Relaxed structures from a DFT study of SiH4 adsorbed on bare TiC(100)

They can include metastable forms and reference structures, such as a clean host or a free molecule. Learned potentials proposed many of the starting structures, and made any amorphous part.

A slab (C52H4SiTi52), relaxed in r2SCAN+rVV10 with the first 52 atoms held:
109
Lattice="11.0156 0 0 0 11.0156 0 0 0 24" pbc="T T F"
C 0 0 5
Ti 2.118 0.424 5
C 4.237 0.847 5
Ti 6.355 1.271 5
C 8.473 1.695 5
Ti 10.592 2.118 5
C 1.695 2.542 5
Ti 3.813 2.966 5
C 5.931 3.389 5
Ti 8.05 3.813 5
C 10.168 4.237 5
Ti 1.271 4.66 5
C 3.389 5.084 5
Ti 5.508 5.508 5
C 7.626 5.931 5
Ti 9.745 6.355 5
C 0.847 6.779 5
Ti 2.966 7.203 5
C 5.084 7.626 5
Ti 7.203 8.05 5
C 9.321 8.473 5
Ti 0.424 8.897 5
C 2.542 9.321 5
Ti 4.66 9.745 5
C 6.779 10.168 5
Ti 8.897 10.592 5
Ti 0 0 7.16
C 2.118 0.424 7.16
Ti 4.237 0.847 7.16
C 6.355 1.271 7.16
Ti 8.473 1.695 7.16
C 10.592 2.118 7.16
Ti 1.695 2.542 7.16
C 3.813 2.966 7.16
Ti 5.931 3.389 7.16
C 8.05 3.813 7.16
Ti 10.168 4.237 7.16
C 1.271 4.66 7.16
Ti 3.389 5.084 7.16
C 5.508 5.508 7.16
Ti 7.626 5.931 7.16
C 9.745 6.355 7.16
Ti 0.847 6.779 7.16
C 2.966 7.203 7.16
Ti 5.084 7.626 7.16
C 7.203 8.05 7.16
Ti 9.321 8.473 7.16
C 0.424 8.897 7.16
Ti 2.542 9.321 7.16
C 4.66 9.745 7.16
Ti 6.779 10.168 7.16
C 8.897 10.592 7.16
C 0 0 9.32
Ti 2.118 0.424 9.294
C 4.237 0.847 9.32
Ti 6.356 1.271 9.296
C 8.474 1.696 9.325
Ti 10.591 2.123 9.297
C 1.695 2.542 9.322
Ti 3.814 2.966 9.294
C 5.933 3.39 9.324
Ti 8.057 3.823 9.306
C 10.167 4.238 9.31
Ti 1.267 4.66 9.297
C 3.389 5.084 9.32
Ti 5.512 5.508 9.297
C 7.627 5.931 9.31
Ti 9.737 6.345 9.306
C 0.846 6.778 9.325
Ti 2.965 7.202 9.294
C 5.084 7.626 9.322
Ti 7.203 8.045 9.297
C 9.32 8.472 9.325
Ti 0.422 8.897 9.296
C 2.542 9.321 9.32
Ti 4.66 9.745 9.294
C 6.779 10.168 9.32
Ti 8.897 10.592 9.294
Ti 0 0.002 11.398
Ti 4.237 0.846 11.398
Ti 8.473 1.689 11.399
Ti 1.698 2.54 11.4
Ti 5.926 3.386 11.4
Ti 10.177 4.231 11.434
Ti 3.389 5.084 11.397
Ti 7.617 5.937 11.434
Ti 0.853 6.782 11.399
Ti 5.08 7.628 11.4
Ti 9.322 8.48 11.399
Ti 2.542 9.322 11.398
Ti 6.779 10.167 11.398
C 2.119 0.423 11.502
C 6.352 1.269 11.501
C 10.595 2.108 11.501
C 3.812 2.963 11.503
C 8.04 3.799 11.524
C 1.281 4.661 11.501
C 5.498 5.507 11.502
C 9.754 6.369 11.525
C 2.967 7.205 11.503
C 7.199 8.06 11.501
C 0.427 8.899 11.501
C 4.659 9.745 11.502
C 8.897 10.592 11.505
H 10.13 4.268 13.367
H 7.673 5.91 13.367
Si 8.911 5.104 13.8
H 9.592 6.124 14.641
H 8.242 4.102 14.674

A slab (C52H4SiTi52), relaxed in r2SCAN+rVV10 with the first 52 atoms held:
109
Lattice="11.0156 0 0 0 11.0156 0 0 0 24" pbc="T T F"
C 0 0 5
Ti 2.118 0.424 5
C 4.237 0.847 5
Ti 6.355 1.271 5
C 8.473 1.695 5
Ti 10.592 2.118 5
C 1.695 2.542 5
Ti 3.813 2.966 5
C 5.931 3.389 5
Ti 8.05 3.813 5
C 10.168 4.237 5
Ti 1.271 4.66 5
C 3.389 5.084 5
Ti 5.508 5.508 5
C 7.626 5.931 5
Ti 9.745 6.355 5
C 0.847 6.779 5
Ti 2.966 7.203 5
C 5.084 7.626 5
Ti 7.203 8.05 5
C 9.321 8.473 5
Ti 0.424 8.897 5
C 2.542 9.321 5
Ti 4.66 9.745 5
C 6.779 10.168 5
Ti 8.897 10.592 5
Ti 0 0 7.16
C 2.118 0.424 7.16
Ti 4.237 0.847 7.16
C 6.355 1.271 7.16
Ti 8.473 1.695 7.16
C 10.592 2.118 7.16
Ti 1.695 2.542 7.16
C 3.813 2.966 7.16
Ti 5.931 3.389 7.16
C 8.05 3.813 7.16
Ti 10.168 4.237 7.16
C 1.271 4.66 7.16
Ti 3.389 5.084 7.16
C 5.508 5.508 7.16
Ti 7.626 5.931 7.16
C 9.745 6.355 7.16
Ti 0.847 6.779 7.16
C 2.966 7.203 7.16
Ti 5.084 7.626 7.16
C 7.203 8.05 7.16
Ti 9.321 8.473 7.16
C 0.424 8.897 7.16
Ti 2.542 9.321 7.16
C 4.66 9.745 7.16
Ti 6.779 10.168 7.16
C 8.897 10.592 7.16
Ti 2.111 0.423 9.293
C 4.241 0.844 9.345
Ti 6.356 1.272 9.313
C 8.473 1.693 9.328
Ti 10.597 2.121 9.287
C 1.69 2.543 9.319
Ti 3.804 2.97 9.291
C 5.93 3.39 9.329
Ti 8.054 3.819 9.291
C 10.168 4.237 9.316
Ti 1.268 4.661 9.291
C 3.386 5.081 9.318
Ti 5.507 5.507 9.283
C 7.627 5.931 9.318
Ti 9.748 6.353 9.291
C 0.846 6.777 9.316
Ti 2.962 7.197 9.295
C 5.083 7.628 9.333
Ti 7.209 8.045 9.293
C 9.325 8.471 9.319
Ti 0.418 8.893 9.287
C 2.545 9.321 9.333
Ti 4.665 9.75 9.305
C 6.774 10.17 9.344
Ti 8.905 10.589 9.29
C -0.001 11.014 9.319
Ti 4.163 0.898 11.415
Ti 8.52 1.706 11.38
Ti 1.677 2.552 11.395
Ti 5.924 3.434 11.381
Ti 10.168 4.241 11.394
Ti 3.377 5.082 11.392
Ti 7.635 5.927 11.392
Ti 0.845 6.77 11.395
Ti 5.086 7.575 11.386
Ti 9.336 8.459 11.396
Ti 2.492 9.302 11.387
Ti 6.853 10.12 11.415
Ti 11.013 11.013 11.393
C 2.094 0.431 11.503
C 6.364 1.286 11.545
C 10.589 2.119 11.495
C 3.795 2.977 11.505
C 8.058 3.821 11.497
C 1.264 4.661 11.498
C 5.504 5.505 11.498
C 9.748 6.35 11.498
C 2.953 7.188 11.492
C 7.219 8.028 11.501
C 0.423 8.889 11.501
C 8.913 10.579 11.508
C 4.639 9.713 11.588
H 6.563 1.576 12.61
Si 4.921 10.135 13.333
H 4.423 0.546 13.576
H 6.43 10.221 13.574
H 4.352 9.283 14.407

A slab (C52H4SiTi52), relaxed in rev-vdW-DF2 with the first 52 atoms held:
109
Lattice="11.0101 0 0 0 11.0101 0 0 0 23.988" pbc="T T F"
C 0 0 4.997
Ti 2.117 0.424 4.997
C 4.235 0.847 4.997
Ti 6.352 1.27 4.997
C 8.469 1.694 4.997
Ti 10.587 2.117 4.997
C 1.694 2.541 4.997
Ti 3.811 2.965 4.997
C 5.928 3.387 4.997
Ti 8.046 3.811 4.997
C 10.163 4.235 4.997
Ti 1.27 4.658 4.997
C 3.387 5.082 4.997
Ti 5.505 5.505 4.997
C 7.622 5.928 4.997
Ti 9.74 6.352 4.997
C 0.847 6.776 4.997
Ti 2.965 7.199 4.997
C 5.082 7.622 4.997
Ti 7.199 8.046 4.997
C 9.316 8.469 4.997
Ti 0.424 8.893 4.997
C 2.541 9.316 4.997
Ti 4.658 9.74 4.997
C 6.776 10.163 4.997
Ti 8.893 10.587 4.997
Ti 0 0 7.156
C 2.117 0.424 7.156
Ti 4.235 0.847 7.156
C 6.352 1.27 7.156
Ti 8.469 1.694 7.156
C 10.587 2.117 7.156
Ti 1.694 2.541 7.156
C 3.811 2.965 7.156
Ti 5.928 3.387 7.156
C 8.046 3.811 7.156
Ti 10.163 4.235 7.156
C 1.27 4.658 7.156
Ti 3.387 5.082 7.156
C 5.505 5.505 7.156
Ti 7.622 5.928 7.156
C 9.74 6.352 7.156
Ti 0.847 6.776 7.156
C 2.965 7.199 7.156
Ti 5.082 7.622 7.156
C 7.199 8.046 7.156
Ti 9.316 8.469 7.156
C 0.424 8.893 7.156
Ti 2.541 9.316 7.156
C 4.658 9.74 7.156
Ti 6.776 10.163 7.156
C 8.893 10.587 7.156
C -0.001 0 9.315
Ti 2.109 0.427 9.293
C 4.235 0.85 9.31
Ti 6.351 1.272 9.286
C 8.47 1.694 9.314
Ti 10.588 2.111 9.293
C 1.692 2.541 9.316
Ti 3.81 2.965 9.287
C 5.928 3.388 9.311
Ti 8.046 3.81 9.286
C 10.164 4.233 9.315
Ti 1.268 4.665 9.293
C 3.385 5.082 9.315
Ti 5.506 5.504 9.287
C 7.62 5.926 9.309
Ti 9.747 6.352 9.298
C 0.846 6.775 9.315
Ti 2.958 7.193 9.292
C 5.083 7.621 9.31
Ti 7.196 8.044 9.283
C 9.317 8.469 9.323
Ti 0.42 8.892 9.319
C 2.541 9.316 9.32
Ti 4.665 9.742 9.281
C 6.773 10.163 9.309
Ti 8.9 10.588 9.297
Ti 4.236 0.851 11.387
Ti 8.463 1.695 11.391
Ti 1.696 2.545 11.394
Ti 5.927 3.387 11.389
Ti 10.158 4.23 11.392
Ti 3.391 5.08 11.394
Ti 7.62 5.922 11.387
Ti 5.083 7.62 11.386
Ti 9.263 8.459 11.406
Ti 2.588 9.325 11.372
Ti 6.773 10.168 11.386
Ti 11.006 0.021 11.479
C 2.136 0.433 11.503
C 6.35 1.274 11.498
C 10.583 2.125 11.508
C 3.813 2.966 11.5
C 8.041 3.808 11.499
C 1.272 4.649 11.508
C 5.503 5.501 11.498
C 9.714 6.333 11.492
Ti 0.851 6.754 11.48
C 2.982 7.196 11.503
C 7.188 8.043 11.5
C 0.443 8.897 11.469
C 4.665 9.742 11.494
C 8.864 10.594 11.492
H 0.615 7.211 13.339
Si 0.264 8.861 13.325
H 10.969 10.521 13.34
H 9.804 8.569 13.659
H 1.33 9.072 14.361

A slab (C52H4SiTi52), relaxed in vdW-DF2 with the first 52 atoms held:
109
Lattice="11.2415 0 0 0 11.2415 0 0 0 24.492" pbc="T T F"
C 0 0 5.103
Ti 2.161 0.433 5.103
C 4.324 0.864 5.103
Ti 6.485 1.297 5.103
C 8.647 1.73 5.103
Ti 10.809 2.161 5.103
C 1.73 2.594 5.103
Ti 3.891 3.027 5.103
C 6.053 3.459 5.103
Ti 8.215 3.891 5.103
C 10.376 4.324 5.103
Ti 1.297 4.755 5.103
C 3.459 5.188 5.103
Ti 5.621 5.621 5.103
C 7.782 6.053 5.103
Ti 9.945 6.485 5.103
C 0.864 6.918 5.103
Ti 3.027 7.351 5.103
C 5.188 7.782 5.103
Ti 7.351 8.215 5.103
C 9.512 8.647 5.103
Ti 0.433 9.079 5.103
C 2.594 9.512 5.103
Ti 4.755 9.945 5.103
C 6.918 10.376 5.103
Ti 9.079 10.809 5.103
Ti 0 0 7.307
C 2.161 0.433 7.307
Ti 4.324 0.864 7.307
C 6.485 1.297 7.307
Ti 8.647 1.73 7.307
C 10.809 2.161 7.307
Ti 1.73 2.594 7.307
C 3.891 3.027 7.307
Ti 6.053 3.459 7.307
C 8.215 3.891 7.307
Ti 10.376 4.324 7.307
C 1.297 4.755 7.307
Ti 3.459 5.188 7.307
C 5.621 5.621 7.307
Ti 7.782 6.053 7.307
C 9.945 6.485 7.307
Ti 0.864 6.918 7.307
C 3.027 7.351 7.307
Ti 5.188 7.782 7.307
C 7.351 8.215 7.307
Ti 9.512 8.647 7.307
C 0.433 9.079 7.307
Ti 2.594 9.512 7.307
C 4.755 9.945 7.307
Ti 6.918 10.376 7.307
C 9.079 10.809 7.307
C 0 0.001 9.512
Ti 2.149 0.436 9.49
C 4.326 0.869 9.505
Ti 6.484 1.299 9.477
C 8.649 1.729 9.512
Ti 10.812 2.153 9.486
C 1.727 2.594 9.514
Ti 3.891 3.027 9.478
C 6.053 3.459 9.507
Ti 8.215 3.89 9.477
C 10.379 4.323 9.514
Ti 1.294 4.765 9.486
C 3.456 5.189 9.512
Ti 5.623 5.62 9.477
C 7.78 6.049 9.505
Ti 9.957 6.484 9.494
C 0.865 6.917 9.512
Ti 3.016 7.343 9.489
C 5.193 7.781 9.505
Ti 7.344 8.212 9.471
C 9.514 8.647 9.525
Ti 0.431 9.079 9.53
C 2.593 9.512 9.522
Ti 4.765 9.947 9.47
C 6.914 10.377 9.505
Ti 9.091 10.815 9.492
Ti 4.325 0.873 11.616
Ti 8.638 1.731 11.622
Ti 1.736 2.601 11.625
Ti 6.053 3.459 11.619
Ti 10.369 4.317 11.624
Ti 3.468 5.186 11.623
Ti 7.781 6.043 11.616
Ti 5.191 7.777 11.615
Ti 9.444 8.634 11.619
Ti 2.658 9.524 11.603
Ti 6.915 10.384 11.615
Ti 11.236 0.035 11.739
C 2.186 0.449 11.725
C 6.483 1.301 11.725
C 10.806 2.167 11.739
C 3.895 3.03 11.726
C 8.21 3.887 11.726
C 1.3 4.75 11.739
C 5.621 5.616 11.725
C 9.916 6.465 11.72
Ti 0.873 6.883 11.74
C 3.053 7.345 11.724
C 7.343 8.212 11.724
C 0.443 9.082 11.736
C 4.763 9.947 11.721
C 9.049 10.816 11.719
H 0.71 7.407 13.601
Si 0.364 9.066 13.618
H 0.046 10.731 13.601
H 10.246 8.795 14.194
H 1.554 9.304 14.482

A slab (C52H4SiTi52), relaxed in RPBE with the first 52 atoms held:
109
Lattice="11.1137 0 0 0 11.1137 0 0 0 24.2136" pbc="T T F"
C 0 0 5.045
Ti 2.137 0.428 5.045
C 4.275 0.855 5.045
Ti 6.412 1.282 5.045
C 8.548 1.71 5.045
Ti 10.686 2.137 5.045
C 1.71 2.565 5.045
Ti 3.847 2.992 5.045
C 5.984 3.419 5.045
Ti 8.122 3.847 5.045
C 10.258 4.275 5.045
Ti 1.282 4.702 5.045
C 3.419 5.129 5.045
Ti 5.557 5.557 5.045
C 7.694 5.984 5.045
Ti 9.832 6.412 5.045
C 0.855 6.839 5.045
Ti 2.992 7.267 5.045
C 5.129 7.694 5.045
Ti 7.267 8.122 5.045
C 9.404 8.548 5.045
Ti 0.428 8.976 5.045
C 2.565 9.404 5.045
Ti 4.702 9.832 5.045
C 6.839 10.258 5.045
Ti 8.976 10.686 5.045
Ti 0 0 7.224
C 2.137 0.428 7.224
Ti 4.275 0.855 7.224
C 6.412 1.282 7.224
Ti 8.548 1.71 7.224
C 10.686 2.137 7.224
Ti 1.71 2.565 7.224
C 3.847 2.992 7.224
Ti 5.984 3.419 7.224
C 8.122 3.847 7.224
Ti 10.258 4.275 7.224
C 1.282 4.702 7.224
Ti 3.419 5.129 7.224
C 5.557 5.557 7.224
Ti 7.694 5.984 7.224
C 9.832 6.412 7.224
Ti 0.855 6.839 7.224
C 2.992 7.267 7.224
Ti 5.129 7.694 7.224
C 7.267 8.122 7.224
Ti 9.404 8.548 7.224
C 0.428 8.976 7.224
Ti 2.565 9.404 7.224
C 4.702 9.832 7.224
Ti 6.839 10.258 7.224
C 8.976 10.686 7.224
C 0 0 9.405
Ti 2.128 0.432 9.38
C 4.276 0.858 9.396
Ti 6.41 1.284 9.371
C 8.55 1.71 9.401
Ti 10.688 2.13 9.38
C 1.708 2.565 9.404
Ti 3.846 2.993 9.372
C 5.984 3.42 9.398
Ti 8.121 3.846 9.371
C 10.26 4.273 9.403
Ti 1.28 4.709 9.38
C 3.417 5.13 9.402
Ti 5.558 5.556 9.372
C 7.692 5.981 9.396
Ti 9.84 6.411 9.385
C 0.854 6.839 9.405
Ti 2.986 7.26 9.38
C 5.132 7.693 9.396
Ti 7.262 8.119 9.367
C 9.405 8.549 9.413
Ti 0.425 8.976 9.409
C 2.564 9.404 9.409
Ti 4.71 9.834 9.366
C 6.836 10.259 9.395
Ti 8.985 10.689 9.384
Ti 4.276 0.861 11.488
Ti 8.542 1.711 11.493
Ti 1.713 2.57 11.497
Ti 5.984 3.419 11.491
Ti 10.253 4.269 11.495
Ti 3.424 5.128 11.496
Ti 7.691 5.976 11.488
Ti 5.132 7.69 11.488
Ti 9.345 8.537 11.504
Ti 2.619 9.414 11.476
Ti 6.837 10.264 11.487
Ti 11.11 0.022 11.594
C 2.16 0.44 11.612
C 6.41 1.286 11.609
C 10.683 2.144 11.621
C 3.85 2.995 11.611
C 8.117 3.844 11.611
C 1.285 4.694 11.621
C 5.556 5.552 11.609
C 9.803 6.392 11.603
Ti 0.859 6.817 11.594
C 3.015 7.263 11.612
C 7.257 8.118 11.61
C 0.445 8.98 11.59
C 4.709 9.834 11.605
C 8.946 10.693 11.602
H 0.639 7.293 13.472
Si 0.283 8.948 13.464
H 11.092 10.613 13.473
H 9.955 8.661 13.882
H 1.366 9.163 14.487

A slab (C52H4SiTi52), relaxed in rev-vdW-DF2 with the first 52 atoms held:
109
Lattice="11.0101 0 0 0 11.0101 0 0 0 23.988" pbc="T T F"
C 0 0 4.997
Ti 2.117 0.424 4.997
C 4.235 0.847 4.997
Ti 6.352 1.27 4.997
C 8.469 1.694 4.997
Ti 10.587 2.117 4.997
C 1.694 2.541 4.997
Ti 3.811 2.965 4.997
C 5.928 3.387 4.997
Ti 8.046 3.811 4.997
C 10.163 4.235 4.997
Ti 1.27 4.658 4.997
C 3.387 5.082 4.997
Ti 5.505 5.505 4.997
C 7.622 5.928 4.997
Ti 9.74 6.352 4.997
C 0.847 6.776 4.997
Ti 2.965 7.199 4.997
C 5.082 7.622 4.997
Ti 7.199 8.046 4.997
C 9.316 8.469 4.997
Ti 0.424 8.893 4.997
C 2.541 9.316 4.997
Ti 4.658 9.74 4.997
C 6.776 10.163 4.997
Ti 8.893 10.587 4.997
Ti 0 0 7.156
C 2.117 0.424 7.156
Ti 4.235 0.847 7.156
C 6.352 1.27 7.156
Ti 8.469 1.694 7.156
C 10.587 2.117 7.156
Ti 1.694 2.541 7.156
C 3.811 2.965 7.156
Ti 5.928 3.387 7.156
C 8.046 3.811 7.156
Ti 10.163 4.235 7.156
C 1.27 4.658 7.156
Ti 3.387 5.082 7.156
C 5.505 5.505 7.156
Ti 7.622 5.928 7.156
C 9.74 6.352 7.156
Ti 0.847 6.776 7.156
C 2.965 7.199 7.156
Ti 5.082 7.622 7.156
C 7.199 8.046 7.156
Ti 9.316 8.469 7.156
C 0.424 8.893 7.156
Ti 2.541 9.316 7.156
C 4.658 9.74 7.156
Ti 6.776 10.163 7.156
C 8.893 10.587 7.156
Ti 2.11 0.424 9.287
C 4.237 0.845 9.335
Ti 6.352 1.272 9.308
C 8.469 1.693 9.322
Ti 10.591 2.12 9.281
C 1.69 2.542 9.313
Ti 3.803 2.969 9.284
C 5.927 3.388 9.322
Ti 8.05 3.817 9.284
C 10.163 4.235 9.31
Ti 1.268 4.659 9.284
C 3.385 5.08 9.311
Ti 5.504 5.505 9.277
C 7.623 5.928 9.312
Ti 9.742 6.35 9.284
C 0.846 6.774 9.31
Ti 2.961 7.194 9.287
C 5.081 7.624 9.325
Ti 7.205 8.041 9.286
C 9.319 8.467 9.313
Ti 0.418 8.889 9.281
C 2.543 9.317 9.325
Ti 4.662 9.745 9.302
C 6.772 10.164 9.335
Ti 8.9 10.583 9.284
C -0.001 11.008 9.312
Ti 4.165 0.893 11.405
Ti 8.514 1.703 11.373
Ti 1.679 2.551 11.388
Ti 5.92 3.43 11.374
Ti 10.164 4.238 11.387
Ti 3.377 5.081 11.384
Ti 7.63 5.924 11.384
Ti 0.844 6.768 11.387
Ti 5.083 7.575 11.378
Ti 9.329 8.456 11.389
Ti 2.494 9.3 11.378
Ti 6.844 10.117 11.405
Ti 11.008 11.007 11.385
C 2.092 0.43 11.502
C 6.36 1.283 11.54
C 10.585 2.118 11.494
C 3.793 2.978 11.503
C 8.055 3.819 11.496
C 1.263 4.659 11.497
C 5.502 5.502 11.496
C 9.743 6.347 11.498
C 2.952 7.185 11.492
C 7.215 8.023 11.5
C 0.421 8.885 11.499
C 8.91 10.575 11.505
C 4.638 9.71 11.576
H 6.568 1.593 12.607
Si 4.925 10.14 13.33
H 4.421 0.565 13.563
H 6.444 10.223 13.562
H 4.351 9.28 14.406

A slab (C52H4SiTi52), relaxed in vdW-DF2 with the first 52 atoms held:
109
Lattice="11.2415 0 0 0 11.2415 0 0 0 24.492" pbc="T T F"
C 0 0 5.103
Ti 2.161 0.433 5.103
C 4.324 0.864 5.103
Ti 6.485 1.297 5.103
C 8.647 1.73 5.103
Ti 10.809 2.161 5.103
C 1.73 2.594 5.103
Ti 3.891 3.027 5.103
C 6.053 3.459 5.103
Ti 8.215 3.891 5.103
C 10.376 4.324 5.103
Ti 1.297 4.755 5.103
C 3.459 5.188 5.103
Ti 5.621 5.621 5.103
C 7.782 6.053 5.103
Ti 9.945 6.485 5.103
C 0.864 6.918 5.103
Ti 3.027 7.351 5.103
C 5.188 7.782 5.103
Ti 7.351 8.215 5.103
C 9.512 8.647 5.103
Ti 0.433 9.079 5.103
C 2.594 9.512 5.103
Ti 4.755 9.945 5.103
C 6.918 10.376 5.103
Ti 9.079 10.809 5.103
Ti 0 0 7.307
C 2.161 0.433 7.307
Ti 4.324 0.864 7.307
C 6.485 1.297 7.307
Ti 8.647 1.73 7.307
C 10.809 2.161 7.307
Ti 1.73 2.594 7.307
C 3.891 3.027 7.307
Ti 6.053 3.459 7.307
C 8.215 3.891 7.307
Ti 10.376 4.324 7.307
C 1.297 4.755 7.307
Ti 3.459 5.188 7.307
C 5.621 5.621 7.307
Ti 7.782 6.053 7.307
C 9.945 6.485 7.307
Ti 0.864 6.918 7.307
C 3.027 7.351 7.307
Ti 5.188 7.782 7.307
C 7.351 8.215 7.307
Ti 9.512 8.647 7.307
C 0.433 9.079 7.307
Ti 2.594 9.512 7.307
C 4.755 9.945 7.307
Ti 6.918 10.376 7.307
C 9.079 10.809 7.307
Ti 2.154 0.432 9.479
C 4.327 0.861 9.541
Ti 6.485 1.298 9.509
C 8.648 1.729 9.519
Ti 10.815 2.165 9.469
C 1.724 2.596 9.508
Ti 3.881 3.032 9.475
C 6.051 3.462 9.521
Ti 8.22 3.899 9.475
C 10.376 4.324 9.505
Ti 1.293 4.757 9.473
C 3.455 5.184 9.507
Ti 5.62 5.62 9.464
C 7.784 6.053 9.507
Ti 9.948 6.484 9.474
C 0.863 6.915 9.505
Ti 3.022 7.345 9.48
C 5.187 7.785 9.525
Ti 7.357 8.21 9.479
C 9.518 8.644 9.508
Ti 0.426 9.074 9.469
C 2.598 9.512 9.524
Ti 4.762 9.952 9.493
C 6.913 10.377 9.541
Ti 9.09 10.805 9.475
C -0.001 11.239 9.508
Ti 4.237 0.922 11.643
Ti 8.704 1.745 11.601
Ti 1.708 2.607 11.616
Ti 6.046 3.515 11.602
Ti 10.376 4.331 11.616
Ti 3.443 5.185 11.614
Ti 7.794 6.051 11.614
Ti 0.862 6.907 11.616
Ti 5.188 7.725 11.607
Ti 9.532 8.63 11.617
Ti 2.539 9.488 11.608
Ti 7.005 10.319 11.643
Ti 11.24 11.238 11.614
C 2.135 0.441 11.726
C 10.805 2.163 11.723
C 3.869 3.036 11.731
C 8.224 3.903 11.722
C 1.288 4.755 11.725
C 5.617 5.618 11.727
C 9.948 6.481 11.725
C 3.011 7.33 11.714
C 7.371 8.193 11.724
C 0.434 9.071 11.729
C 9.096 10.794 11.734
C 6.498 1.317 11.781
C 4.73 9.905 11.868
H 6.673 1.57 12.854
Si 5.013 10.325 13.637
H 4.513 0.497 13.89
H 6.511 10.408 13.886
H 4.439 9.46 14.694

A slab (C52H4SiTi52), relaxed in RPBE with the first 52 atoms held:
109
Lattice="11.1137 0 0 0 11.1137 0 0 0 24.2136" pbc="T T F"
C 0 0 5.045
Ti 2.137 0.428 5.045
C 4.275 0.855 5.045
Ti 6.412 1.282 5.045
C 8.548 1.71 5.045
Ti 10.686 2.137 5.045
C 1.71 2.565 5.045
Ti 3.847 2.992 5.045
C 5.984 3.419 5.045
Ti 8.122 3.847 5.045
C 10.258 4.275 5.045
Ti 1.282 4.702 5.045
C 3.419 5.129 5.045
Ti 5.557 5.557 5.045
C 7.694 5.984 5.045
Ti 9.832 6.412 5.045
C 0.855 6.839 5.045
Ti 2.992 7.267 5.045
C 5.129 7.694 5.045
Ti 7.267 8.122 5.045
C 9.404 8.548 5.045
Ti 0.428 8.976 5.045
C 2.565 9.404 5.045
Ti 4.702 9.832 5.045
C 6.839 10.258 5.045
Ti 8.976 10.686 5.045
Ti 0 0 7.224
C 2.137 0.428 7.224
Ti 4.275 0.855 7.224
C 6.412 1.282 7.224
Ti 8.548 1.71 7.224
C 10.686 2.137 7.224
Ti 1.71 2.565 7.224
C 3.847 2.992 7.224
Ti 5.984 3.419 7.224
C 8.122 3.847 7.224
Ti 10.258 4.275 7.224
C 1.282 4.702 7.224
Ti 3.419 5.129 7.224
C 5.557 5.557 7.224
Ti 7.694 5.984 7.224
C 9.832 6.412 7.224
Ti 0.855 6.839 7.224
C 2.992 7.267 7.224
Ti 5.129 7.694 7.224
C 7.267 8.122 7.224
Ti 9.404 8.548 7.224
C 0.428 8.976 7.224
Ti 2.565 9.404 7.224
C 4.702 9.832 7.224
Ti 6.839 10.258 7.224
C 8.976 10.686 7.224
Ti 2.129 0.427 9.374
C 4.278 0.852 9.428
Ti 6.412 1.284 9.396
C 8.549 1.709 9.409
Ti 10.691 2.14 9.365
C 1.705 2.566 9.399
Ti 3.838 2.997 9.371
C 5.983 3.42 9.41
Ti 8.126 3.853 9.37
C 10.258 4.275 9.396
Ti 1.279 4.702 9.369
C 3.416 5.127 9.397
Ti 5.556 5.557 9.362
C 7.695 5.984 9.398
Ti 9.834 6.41 9.369
C 0.853 6.837 9.396
Ti 2.988 7.262 9.374
C 5.128 7.696 9.414
Ti 7.273 8.116 9.373
C 9.408 8.546 9.399
Ti 0.422 8.972 9.366
C 2.568 9.404 9.414
Ti 4.706 9.837 9.387
C 6.835 10.26 9.428
Ti 8.985 10.683 9.371
C -0.001 11.111 9.398
Ti 4.199 0.904 11.512
Ti 8.599 1.722 11.474
Ti 1.692 2.576 11.489
Ti 5.976 3.468 11.475
Ti 10.259 4.279 11.488
Ti 3.407 5.128 11.486
Ti 7.704 5.98 11.486
Ti 0.852 6.83 11.488
Ti 5.131 7.641 11.483
Ti 9.419 8.534 11.489
Ti 2.513 9.384 11.483
Ti 6.913 10.208 11.512
Ti 11.111 11.111 11.486
C 2.11 0.436 11.61
C 10.684 2.138 11.606
C 3.826 3.005 11.613
C 8.131 3.857 11.606
C 1.274 4.702 11.608
C 5.553 5.553 11.61
C 9.835 6.406 11.609
C 2.977 7.249 11.6
C 7.286 8.098 11.609
C 0.427 8.968 11.612
C 8.994 10.672 11.615
C 6.422 1.297 11.662
C 4.68 9.798 11.712
H 6.608 1.578 12.737
Si 4.964 10.226 13.483
H 4.455 0.537 13.75
H 6.475 10.298 13.753
H 4.377 9.352 14.549
